Relaxed structures from a DFT study of gaseous CoOF; name: fluorooxocobalt

They can include metastable forms and fragments. An ion may have rearranged or come apart. Learned potentials proposed many of the starting structures.

The neutral form of CoOF (1 Co, 1 F and 1 O atoms, quintet), relaxed in ωB97X-D3(BJ):
3
pbc="F F F"
Co -0.023 0.028 0.035
O -0.769 0.932 1.145
F 0.793 -0.96 -1.18

The cation of CoOF (1 Co, 1 F and 1 O atoms, charge +1, quartet), relaxed in ωB97X-D3(BJ):
3
pbc="F F F"
Co -0.143 -0.258 0.103
O -0.678 1.027 1.052
F 0.822 -0.769 -1.155

The anion of CoOF (1 Co, 1 F and 1 O atoms, charge -1, quartet), relaxed in ωB97X-D3(BJ):
3
pbc="F F F"
Co 0.011 0.045 -0.033
O 0.322 1.359 -0.988
F -0.333 -1.403 1.021
